Relaxed point defects in AgCd2GaS4 (I-42m)

Each is one defect in a periodic cell, named by the atoms that it adds and removes. Nearby atoms may have rearranged, and its site needn't be the most stable one. Unless it was free, the lattice is the bulk crystal's, which may come from another functional.

Ga in place of one S atom (Ag6Cd12Ga7S23, charge +1), relaxed in r2SCAN:
48
Lattice="2.9138 -8.7413 -5.5187 2.9138 8.7413 -5.5187 8.7413 -2.9138 5.5187" pbc="T T T"
Cd 5.778 -2.834 -8.279
S 7.136 -4.432 -6.863
S 10.255 -1.388 -6.92
S 4.437 -1.318 -6.755
S 4.451 4.405 -6.809
Ga 7.397 1.283 -6.633
Ga 5.851 -5.828 -5.621
Ag 8.685 -2.893 -5.524
Ga 5.817 5.764 -5.544
Ag 2.922 8.627 -5.472
Ga 5.642 0.133 -5.401
S 7.333 -7.122 -4.476
S 4.581 -4.469 -4.27
S 10.309 -4.445 -4.301
S 12.931 -1.396 -4.291
S 7.098 -1.327 -4.266
S 10.246 1.214 -4.294
S 7.131 4.309 -4.332
S 4.569 7.139 -4.202
S 4.257 1.313 -4.051
Cd 2.67 -5.518 -3.166
Cd 6.021 -8.587 -2.965
Cd 8.774 -5.825 -2.842
Cd 11.566 2.829 -2.779
Cd 8.692 5.719 -2.824
Cd 11.61 -2.953 -2.727
Cd 5.852 -2.882 -2.744
Cd 8.672 -0.112 -2.737
Cd 5.744 2.848 -2.719
Cd 2.737 -0.092 -2.633
S 10.037 -7.424 -1.312
S 7.465 -4.242 -1.344
S 4.223 -1.633 -1.277
S 10.085 -1.579 -1.253
S 7.427 1.579 -1.328
S 10.077 4.232 -1.306
S 1.476 1.584 -1.224
Ga 8.691 -8.82 -0.124
Ag 5.945 -0.116 -0.118
Ag 11.642 -5.877 -0.01
Ga 8.771 -2.941 0.013
Ga 8.728 2.915 -0.014
Ag 6.036 -5.744 0.089
Ag 11.604 -0.003 0.077
S 10.034 -4.351 1.293
S 7.395 -1.651 1.291
S 10.05 1.61 1.301
Cd 8.719 -0.011 2.726

Ga in place of one S atom (Ag6Cd12Ga7S23, charge +3), relaxed in r2SCAN:
48
Lattice="2.9138 -8.7413 -5.5187 2.9138 8.7413 -5.5187 8.7413 -2.9138 5.5187" pbc="T T T"
Cd 5.867 -2.955 -8.314
S 10.26 -1.439 -6.887
S 4.492 -1.348 -6.877
S 4.589 4.342 -6.854
S 7.186 -4.478 -6.835
Ga 6.404 2.461 -6.021
Ga 5.858 -5.814 -5.577
Ag 8.773 -3.015 -5.544
Ga 5.529 -0.367 -5.211
S 10.381 -4.482 -4.257
S 4.661 -4.354 -4.292
S 7.246 -1.361 -4.272
S 12.926 -1.394 -4.34
S 10.27 1.227 -4.291
S 7.073 4.38 -4.282
S 4.466 7.132 -4.333
S 7.23 -7.047 -4.246
S 4.491 1.327 -4.188
Cd 2.646 -5.404 -3.476
Cd 6.243 -9.021 -3.241
Cd 8.86 -5.798 -2.753
Cd 11.61 -2.879 -2.756
Cd 11.6 2.824 -2.833
Cd 5.933 -2.874 -2.666
Cd 2.797 -0.02 -2.66
Cd 8.755 -0.031 -2.692
Cd 8.826 5.718 -2.722
Cd 5.86 2.833 -2.567
S 10.08 -7.438 -1.28
S 7.496 -4.247 -1.295
S 4.281 -1.558 -1.28
S 10.137 4.145 -1.286
S 10.103 -1.589 -1.241
S 7.443 1.503 -1.214
S 1.545 1.609 -1.245
Ga 8.678 -8.808 -0.136
Ga 2.913 -2.904 -0.087
Ag 11.648 -5.847 0.006
Ga 8.78 -2.923 0.046
Ag 11.632 -0.004 -0.018
Ga 8.782 2.868 0.036
Ag 5.824 -0.01 0.1
Ag 6.114 -5.633 0.229
S 10.098 -4.309 1.312
S 7.386 -1.633 1.302
S 10.115 1.536 1.301
Cd 8.727 -0.016 2.73
Ag 8.713 -2.928 5.434

Ga in place of one S atom (Ag6Cd12Ga7S23, charge -1), relaxed in r2SCAN:
48
Lattice="2.9138 -8.7413 -5.5187 2.9138 8.7413 -5.5187 8.7413 -2.9138 5.5187" pbc="T T T"
Ag 5.816 -0.022 -10.912
Cd 5.826 -2.835 -8.288
S 7.16 -4.465 -6.852
S 10.436 -1.507 -6.81
S 4.437 -1.36 -6.786
Ga 7.227 1.408 -6.841
S 4.332 4.619 -6.768
Ga 5.825 -5.795 -5.554
Ga 11.678 -0.083 -5.553
Ag 8.68 -2.863 -5.503
Ga 5.842 0.015 -5.504
Ga 5.739 5.851 -5.485
Ag 2.985 2.9 -5.443
S 7.246 -7.158 -4.399
S 4.453 -4.428 -4.37
S 10.344 -4.453 -4.272
S 10.238 1.254 -4.314
S 7.106 4.385 -4.301
S 13.049 -1.229 -4.164
S 7.09 -1.442 -4.139
S 4.376 1.241 -4.127
S 4.595 7.248 -4.114
Cd 8.747 -5.836 -2.876
Cd 11.725 -2.891 -2.791
Cd 8.7 -0.103 -2.774
Cd 5.749 2.837 -2.76
Cd 11.538 2.89 -2.847
Cd 5.748 -3.023 -2.744
Cd 2.827 -0.055 -2.66
Cd 6.064 -8.605 -2.578
Cd 2.984 -5.64 -2.584
S 10.014 -7.432 -1.35
S 7.49 -4.24 -1.341
S 4.226 -1.64 -1.254
S 10.142 -1.554 -1.279
S 7.453 1.588 -1.334
S 10.108 4.265 -1.271
S 1.517 1.578 -1.244
Ag 11.548 -5.831 -0.091
Ag 5.879 -0.042 -0.105
Ag 5.97 -5.706 0.039
Ga 8.796 -2.896 -0.035
Ga 8.754 2.922 -0.011
S 7.416 -1.603 1.244
S 10.043 -4.274 1.285
S 10.078 1.592 1.292
Cd 5.849 -3.029 2.655
Cd 8.744 -0.005 2.745

Ga in place of one S atom (Ag6Cd12Ga7S23, charge -3), loosely relaxed in r2SCAN:
48
Lattice="2.9138 -8.7413 -5.5187 2.9138 8.7413 -5.5187 8.7413 -2.9138 5.5187" pbc="T T T"
Cd 5.795 -2.8 -8.258
Cd 5.941 2.882 -8.17
S 7.141 -4.471 -6.866
S 10.354 -1.482 -6.861
Ga 7.313 1.411 -6.759
S 4.397 4.523 -6.837
S 4.414 -1.356 -6.734
Ga 5.806 -5.808 -5.571
Ga 11.578 -0.078 -5.572
Ag 8.654 -2.839 -5.506
Ga 5.904 0.069 -5.483
Ag 3.003 2.907 -5.452
Ga 5.728 5.772 -5.504
Ag 14.483 -2.939 -5.407
S 7.221 -7.178 -4.427
S 4.42 -4.452 -4.403
S 10.332 -4.465 -4.284
S 10.225 1.321 -4.336
S 12.98 -1.257 -4.247
S 7.112 4.46 -4.218
S 4.492 7.171 -4.249
S 7.037 -1.495 -4.081
S 4.347 1.23 -4.096
Cd 8.717 -5.861 -2.892
Cd 8.716 -0.085 -2.861
Cd 11.752 -2.903 -2.79
Cd 5.762 2.85 -2.797
Cd 11.563 2.823 -2.836
Cd 5.833 -8.674 -2.704
Cd 5.713 -3.128 -2.703
Cd 2.815 -0.093 -2.645
S 9.982 -7.458 -1.378
S 7.536 -4.25 -1.326
S 4.22 -1.671 -1.251
S 10.161 -1.522 -1.314
S 1.492 1.565 -1.261
S 7.439 1.561 -1.344
S 10.094 4.226 -1.303
Ag 11.504 -5.844 -0.158
Ag 5.838 -5.654 -0.139
Ga 8.837 -2.884 -0.057
Ag 5.873 -0.074 -0.105
Ga 8.734 2.909 -0.035
S 7.434 -1.607 1.234
S 10.039 -4.287 1.293
S 10.078 1.598 1.276
Cd 5.85 -2.98 2.691
Cd 8.739 0.005 2.73

Ga in place of one S atom (Ag6Cd12Ga7S23, charge +2, atomic moments summing to 0.6 μB), relaxed in r2SCAN:
48
Lattice="2.9138 -8.7413 -5.5187 2.9138 8.7413 -5.5187 8.7413 -2.9138 5.5187" pbc="T T T"
Cd 5.809 -2.908 -8.236
S 10.284 -1.432 -6.873
S 7.186 -4.466 -6.82
S 4.531 -1.259 -6.802
S 4.471 4.337 -6.845
Ga 6.916 2.139 -6.36
Ga 5.833 -5.805 -5.595
Ga 5.796 5.724 -5.608
Ag 8.715 -2.941 -5.485
Ga 5.738 0.01 -5.358
Ag 2.881 2.894 -5.414
S 4.594 -4.343 -4.354
S 10.362 -4.448 -4.261
S 12.951 -1.362 -4.301
S 10.249 1.231 -4.305
S 7.091 4.294 -4.308
S 4.477 7.067 -4.309
S 7.201 -7.042 -4.243
S 7.198 -1.314 -4.244
S 4.363 1.298 -4.087
Cd 6.271 -9.071 -3.274
Cd 2.779 -5.516 -3.239
Cd 8.852 -5.788 -2.768
Cd 11.601 2.807 -2.809
Cd 8.767 5.677 -2.765
Cd 11.643 -2.893 -2.729
Cd 5.864 -2.847 -2.744
Cd 8.724 -0.046 -2.688
Cd 2.793 -0.09 -2.648
Cd 5.784 2.801 -2.637
S 7.49 -4.184 -1.355
S 10.082 -7.416 -1.292
S 10.11 4.158 -1.29
S 4.249 -1.623 -1.237
S 10.112 -1.563 -1.234
S 7.414 1.527 -1.224
S 1.529 1.573 -1.23
Ga 8.714 -8.789 -0.119
Ag 11.641 -5.765 -0.035
Ga 8.775 -2.895 0.028
Ga 8.75 2.882 0.035
Ag 11.618 5.777 -0.031
Ag 5.81 -0.011 0.082
Ag 6.176 -5.601 0.187
S 10.043 -4.311 1.304
S 7.367 -1.633 1.306
S 10.079 1.574 1.337
Cd 8.729 -0.034 2.745

Ga in place of one S atom (Ag6Cd12Ga7S23, charge -2, atomic moments summing to 0.5 μB), loosely relaxed in r2SCAN:
48
Lattice="2.9138 -8.7413 -5.5187 2.9138 8.7413 -5.5187 8.7413 -2.9138 5.5187" pbc="T T T"
Ag 5.816 -0.023 -10.899
Cd 5.823 -2.809 -8.27
S 7.163 -4.464 -6.862
S 10.39 -1.478 -6.827
S 4.42 -1.367 -6.761
Ga 7.267 1.458 -6.788
S 4.364 4.584 -6.779
Ga 5.828 -5.789 -5.556
Ga 11.635 -0.084 -5.551
Ag 8.678 -2.859 -5.503
Ga 5.886 0.045 -5.526
Ga 5.75 5.818 -5.482
Ag 2.996 2.899 -5.442
S 7.245 -7.157 -4.408
S 4.448 -4.43 -4.379
S 10.343 -4.455 -4.262
S 10.288 1.282 -4.271
S 13.024 -1.252 -4.212
S 7.131 4.443 -4.246
S 4.57 7.216 -4.162
S 7.079 -1.456 -4.12
S 4.379 1.236 -4.118
Cd 8.728 -5.835 -2.866
Cd 11.746 -2.888 -2.781
Cd 8.714 -0.086 -2.812
Cd 5.77 2.852 -2.791
Cd 11.568 2.89 -2.809
Cd 5.749 -3.057 -2.727
Cd 2.836 -0.056 -2.654
Cd 5.951 -8.6 -2.616
Cd 2.988 -5.737 -2.618
S 9.997 -7.446 -1.357
S 7.503 -4.243 -1.312
S 4.228 -1.649 -1.254
S 10.148 -1.542 -1.286
S 7.455 1.584 -1.334
S 10.103 4.266 -1.264
S 1.516 1.582 -1.246
Ag 11.528 -5.842 -0.119
Ag 5.878 -0.051 -0.107
Ag 5.928 -5.737 -0.022
Ga 8.812 -2.89 -0.036
Ga 8.749 2.922 -0.01
S 7.429 -1.595 1.249
S 10.051 -4.271 1.295
S 10.085 1.6 1.292
Cd 5.85 -2.989 2.691
Cd 8.747 0.006 2.746

Ga in place of one Ag atom (Ag5Cd12Ga7S24, charge +2), loosely relaxed in r2SCAN:
48
Lattice="2.9138 -8.7413 -5.5187 2.9138 8.7413 -5.5187 8.7413 -2.9138 5.5187" pbc="T T T"
Cd 5.778 -2.913 -8.213
Cd 8.744 0.052 -8.213
Cd 5.859 2.897 -8.211
S 7.069 -4.574 -6.811
S 10.295 -1.39 -6.798
S 4.488 -1.327 -6.767
S 4.47 4.492 -6.797
S 7.166 1.342 -6.726
Ag 8.65 -2.962 -5.543
Ga 5.814 -0.002 -5.459
Ag 2.921 2.885 -5.523
Ag 8.74 2.928 -5.468
Ga 5.78 -5.861 -5.435
S 7.164 -7.209 -4.251
S 10.306 -4.47 -4.255
S 13.147 -1.508 -4.325
S 4.326 7.324 -4.309
S 4.44 -4.507 -4.218
S 7.153 -1.36 -4.216
S 4.474 1.349 -4.196
S 10.392 1.265 -4.24
S 7.089 4.567 -4.211
Cd 8.73 -5.83 -2.768
Cd 2.916 -0.052 -2.799
Cd 8.751 -0.027 -2.784
Cd 11.638 -2.971 -2.724
Cd 5.82 -2.931 -2.741
Cd 5.824 2.915 -2.741
S 10.101 -7.426 -1.307
S 7.392 -4.28 -1.276
S 10.106 -1.571 -1.307
S 4.264 -1.534 -1.265
S 7.53 1.674 -1.335
S 1.418 1.418 -1.2
S 10.239 4.402 -1.214
Ga 8.766 -8.779 -0.079
Ga 2.895 -2.87 -0.063
Ga 8.756 -2.918 -0.051
Ag 5.914 0.083 -0.077
Ag 11.648 -5.831 -0.018
Ga 8.783 2.949 0.07
S 7.411 -1.565 1.211
S 10.077 -4.251 1.25
S 10.118 1.575 1.289
Cd 8.793 -5.847 2.697
Cd 5.833 -2.851 2.688
Cd 8.709 -0.006 2.697
Ga 8.741 -2.92 5.505

Ga in place of one Cd atom (Ag6Cd11Ga7S24, charge +1), relaxed in r2SCAN:
48
Lattice="2.9138 -8.7413 -5.5187 2.9138 8.7413 -5.5187 8.7413 -2.9138 5.5187" pbc="T T T"
Ag 5.816 0.009 -10.976
Cd 5.829 -2.941 -8.275
Cd 8.765 -0.051 -8.292
S 7.039 1.426 -6.957
S 4.626 4.364 -6.949
S 4.481 -1.361 -6.795
S 10.37 -1.33 -6.756
S 7.1 -4.49 -6.712
Ga 5.787 -5.895 -5.477
Ag 2.932 -2.936 -5.483
Ag 8.747 -2.91 -5.522
Ga 5.758 0.042 -5.535
S 7.136 -1.294 -4.293
S 10.284 1.348 -4.26
S 4.51 7.094 -4.26
S 7.169 -7.18 -4.207
S 10.363 -4.462 -4.246
S 4.466 1.38 -4.231
S 7.178 4.446 -4.212
S 4.37 -4.619 -4.093
S 13.105 -1.207 -4.098
Ga 2.919 -5.836 -2.764
Cd 8.775 -5.802 -2.778
Cd 5.826 -2.887 -2.776
Cd 2.895 0.004 -2.768
Cd 8.71 -0.002 -2.765
Cd 11.673 -2.91 -2.73
Cd 5.787 2.935 -2.692
Cd 8.767 5.81 -2.75
S 10.12 -7.389 -1.301
S 7.397 -4.247 -1.319
S 4.249 -1.576 -1.293
S 10.067 -1.573 -1.306
S 1.545 1.552 -1.267
S 7.411 1.594 -1.278
S 10.136 4.249 -1.265
Ag 5.797 -5.839 -0.073
Ag 11.668 0.014 -0.075
Ga 8.78 -8.67 0.009
Ga 2.979 -2.966 -0.014
Ga 8.735 -2.919 -0.014
Ag 5.833 0.005 -0.012
Ga 8.771 2.917 -0.001
S 10.077 -4.259 1.273
S 7.396 -1.587 1.269
S 10.112 1.558 1.256
Cd 8.738 -5.848 2.727
Cd 8.755 -0.012 2.721

Ga in place of one Cd atom (Ag6Cd11Ga7S24, charge -1), relaxed in r2SCAN:
48
Lattice="2.9138 -8.7413 -5.5187 2.9138 8.7413 -5.5187 8.7413 -2.9138 5.5187" pbc="T T T"
Cd 5.843 -2.895 -8.297
S 7.271 -4.496 -6.935
S 4.489 -1.363 -6.802
S 10.291 -1.332 -6.837
S 7.156 1.246 -6.723
S 4.361 4.557 -6.681
Ga 5.921 -5.782 -5.625
Ag 8.697 2.853 -5.562
Ag 8.731 -2.906 -5.542
Ga 5.868 -0.103 -5.47
Ga 11.627 -0.04 -5.508
Ag 2.907 2.885 -5.492
Ga 5.757 5.873 -5.498
S 4.616 -4.414 -4.432
S 7.179 -7.156 -4.278
S 7.169 4.527 -4.286
S 10.301 -4.493 -4.232
S 12.969 -1.294 -4.197
S 4.508 1.268 -4.234
S 10.314 1.338 -4.229
S 4.47 7.256 -4.22
S 7.189 -1.411 -4.143
Cd 5.898 2.871 -2.861
Cd 8.735 -5.843 -2.77
Cd 11.687 -2.915 -2.773
Cd 2.912 -0.031 -2.763
Cd 8.721 5.832 -2.772
Cd 5.815 -8.672 -2.746
Ga 3.013 -5.699 -2.713
Cd 5.802 -3.002 -2.733
Cd 8.781 -0.023 -2.747
Cd 11.624 2.915 -2.723
S 10.042 -7.434 -1.288
S 7.408 -4.296 -1.251
S 4.24 -1.602 -1.28
S 10.094 -1.611 -1.261
S 1.612 1.58 -1.31
S 7.427 1.569 -1.296
S 10.055 4.29 -1.267
Ag 11.61 -11.566 0.037
Ag 11.626 -5.853 -0.024
Ga 8.743 -2.939 0.008
Ag 5.83 -0.012 -0.029
Ga 8.736 2.927 0.003
S 10.066 -4.281 1.293
S 7.411 -1.586 1.279
S 10.053 1.587 1.304
Cd 8.739 -0.007 2.777

One Ag vacancy (Ag11Cd24Ga12S48, charge -1), relaxed in r2SCAN:
95
Lattice="-8.7413 -8.7413 -5.5187 8.7413 -8.7413 -5.5187 5.8275 -5.8275 11.0374" pbc="T T T"
Cd -0.031 -14.618 -8.365
S 1.338 -16.147 -6.833
S -1.316 -13.012 -6.829
S 4.48 -13 -6.803
Ag 2.9 -14.585 -5.539
Ga -0.002 -11.668 -5.532
Ga 5.834 -11.647 -5.542
Ag -2.922 -8.743 -5.52
Ag 2.926 -8.742 -5.521
S 7.21 -7.209 -4.355
S 4.484 -16.149 -4.238
S 1.333 -13 -4.236
S 7.151 -13.001 -4.232
S -1.338 -10.331 -4.239
S 4.485 -10.328 -4.23
S -4.487 -7.155 -4.238
S 1.337 -7.169 -4.233
Cd 2.907 -17.49 -2.761
Cd -0.012 -14.57 -2.757
Cd 5.826 -14.571 -2.758
Cd -2.924 -11.66 -2.75
Cd 2.916 -11.656 -2.765
Cd 8.781 -11.611 -2.841
Cd -5.875 -8.78 -2.842
Cd -0.004 -8.749 -2.761
Cd 5.884 -8.707 -2.839
Cd -2.92 -5.826 -2.763
Cd 2.92 -5.825 -2.751
S 4.238 -19.051 -1.286
S 1.571 -15.903 -1.279
S 7.412 -15.906 -1.282
S -1.582 -13.236 -1.27
S 4.24 -13.239 -1.276
S -4.268 -10.067 -1.302
S 1.571 -10.087 -1.276
S 7.406 -10.085 -1.31
S -1.58 -7.413 -1.281
S 4.268 -7.428 -1.31
S 1.587 -4.26 -1.279
Ag 5.827 -17.488 -0.003
Ga 2.904 -14.57 0.016
Ga 8.756 -14.563 -0.004
Ag -0.008 -11.657 0.02
Ag 5.835 -11.646 -0.023
Ga -2.922 -8.755 -0.002
Ga 2.924 -8.741 -0.013
Ga 8.743 -8.742 -0.035
Ag -0.005 -5.825 -0.001
Ag 5.837 -5.838 -0.024
Ga 2.906 -2.908 0.03
S 1.534 -1.535 1.167
S 7.417 -19.052 1.279
S 4.253 -15.906 1.289
S 10.096 -15.876 1.302
S 1.561 -13.246 1.309
S 7.404 -13.226 1.275
S -1.603 -10.093 1.302
S 4.254 -10.08 1.281
S 10.073 -10.075 1.265
S 1.586 -7.409 1.279
S 7.409 -7.412 1.273
S 4.269 -4.271 1.28
Cd 8.751 -17.482 2.746
Cd -0.004 -8.75 2.747
Cd 2.91 -17.489 2.768
Cd 5.833 -14.562 2.761
Cd 11.708 -14.602 2.843
Cd -0.05 -14.532 2.842
Cd -2.885 -11.705 2.84
Cd 2.906 -11.653 2.758
Cd 8.748 -11.651 2.758
Cd 5.827 -8.734 2.76
Cd 2.916 -5.823 2.766
S 1.34 -16.157 4.236
S 7.166 -16.147 4.235
S 4.492 -12.985 4.241
S 10.313 -12.979 4.234
S 1.352 -10.298 4.235
S 7.161 -10.316 4.237
S 4.497 -7.16 4.246
S 1.325 -4.476 4.214
S -1.382 -13.032 4.348
Ga -0.008 -11.662 5.487
Ga 11.665 -11.663 5.547
Ga 5.825 -11.647 5.534
Ag 2.921 -8.732 5.542
Ag 8.724 -8.726 5.535
Ag 2.92 -2.924 5.513
Ga 5.826 -5.828 5.555
S 4.509 -10.303 6.831
S 10.307 -10.309 6.802
S 7.163 -7.164 6.834
S 4.483 -4.484 6.821
Cd 5.791 -8.693 8.367
S 4.293 -7.36 9.875

Ag in place of one Cd atom (Ag13Cd23Ga12S48, charge -1), relaxed in r2SCAN:
96
Lattice="-8.7413 -8.7413 -5.5187 8.7413 -8.7413 -5.5187 5.8275 -5.8275 11.0374" pbc="T T T"
S -1.564 -15.898 -9.768
Ag -0.002 -14.567 -8.279
S 1.335 -16.132 -6.793
S -1.325 -12.999 -6.788
S 4.482 -12.989 -6.799
Ga 0.042 -17.472 -5.54
Ag -2.883 -14.559 -5.527
Ag 2.892 -14.578 -5.523
Ga -0.032 -11.655 -5.538
Ga 5.824 -11.655 -5.527
Ga -5.827 -11.648 -5.519
Ag 2.919 -8.754 -5.518
S 4.497 -16.147 -4.232
S 1.33 -12.972 -4.234
S 7.171 -12.983 -4.235
S -7.16 -10.308 -4.244
S -1.335 -10.295 -4.222
S 4.504 -10.32 -4.227
S -4.493 -7.165 -4.247
S 1.345 -7.16 -4.23
Cd 2.914 -17.493 -2.762
Cd 0.005 -14.565 -2.78
Cd 5.832 -14.562 -2.762
Cd 2.913 -11.653 -2.769
Cd -2.911 -11.646 -2.767
Cd 8.746 -11.632 -2.762
Cd 0.001 -8.731 -2.752
Cd 5.868 -8.705 -2.787
Cd -2.937 -5.826 -2.763
Cd 2.941 -5.823 -2.764
Cd -5.862 -8.703 -2.737
S 4.237 -19.066 -1.286
S 1.578 -15.901 -1.291
S 7.408 -15.899 -1.287
S -1.575 -13.232 -1.288
S 4.251 -13.228 -1.286
S -4.247 -10.073 -1.291
S 1.581 -10.073 -1.28
S 7.407 -10.073 -1.28
S -1.58 -7.393 -1.28
S 4.262 -7.405 -1.28
S 1.585 -4.253 -1.289
Ag 5.827 -23.275 0.002
Ag 0.009 -17.486 -0.002
Ag 5.835 -17.501 0.007
Ga -2.91 -14.568 -0.002
Ga 2.921 -14.575 -0.003
Ga 8.748 -14.57 -0.001
Ag 0.004 -11.653 -0.003
Ag -5.82 -11.65 -0.001
Ag 5.836 -11.648 -0.013
Ga -2.913 -8.743 -0.002
Ga 2.922 -8.734 -0.005
Ag 0.003 -5.82 0
S 1.584 -19.051 1.275
S 7.393 -19.062 1.269
S -1.57 -15.905 1.279
S 4.249 -15.911 1.277
S 10.079 -15.903 1.289
S -4.246 -13.233 1.283
S 1.582 -13.232 1.274
S 7.397 -13.238 1.276
S -1.575 -10.081 1.283
S 4.256 -10.077 1.278
S 10.079 -10.095 1.294
S 1.578 -7.403 1.282
S 7.419 -7.418 1.284
S 4.25 -4.248 1.283
Cd 8.706 -17.518 2.732
Cd 2.955 -17.519 2.786
Cd 0.006 -14.562 2.764
Cd 5.835 -14.589 2.758
Cd 11.651 -14.566 2.766
Cd -2.917 -11.651 2.776
Cd 2.921 -11.656 2.753
Cd 8.736 -11.662 2.757
Cd 0 -8.742 2.763
Cd 5.842 -8.739 2.75
Cd 2.915 -5.823 2.759
S 1.339 -16.152 4.224
S 7.174 -16.146 4.24
S -1.318 -12.977 4.226
S 4.499 -12.997 4.23
S 10.302 -12.997 4.228
S 1.356 -10.313 4.218
S 7.161 -10.322 4.238
S 4.496 -7.165 4.232
S 1.339 -4.485 4.232
Ag 2.906 -14.567 5.517
Ga 5.828 -11.66 5.522
Ga 11.665 -11.69 5.535
Ga -0.01 -11.614 5.535
Ag 2.913 -8.734 5.519
S 4.489 -10.321 6.804
Cd 5.831 -8.741 8.278
S 4.255 -7.406 9.75
